Relaxed crystal structures

Al4C3 (R-3m), no spin, relaxed in r2SCAN:
{"group": "R-3m", "cell": {"a": 3.337, "c": 24.949}, "sites": [["Al", "6c", 0, 0, 0.2935], ["Al", "6c", 0, 0, 0.1301], ["C", "3a", 0, 0, 0], ["C", "6c", 0, 0, 0.2168]]}

HfC (Fm-3m), no spin, relaxed in r2SCAN:
{"group": "Fm-3m", "cell": {"a": 4.641}, "sites": [["Hf", "4a", 0, 0, 0], ["C", "4b", 0.5, 0.5, 0.5]]}

Hf2AlN (P63/mmc), relaxed in revTPSS:
{"group": "P6_3/mmc", "cell": {"a": 3.177, "c": 14.211}, "sites": [["Hf", "4f", "1/3", "2/3", 0.5897], ["Al", "2c", "1/3", "2/3", 0.25], ["N", "2a", 0, 0, 0]]}
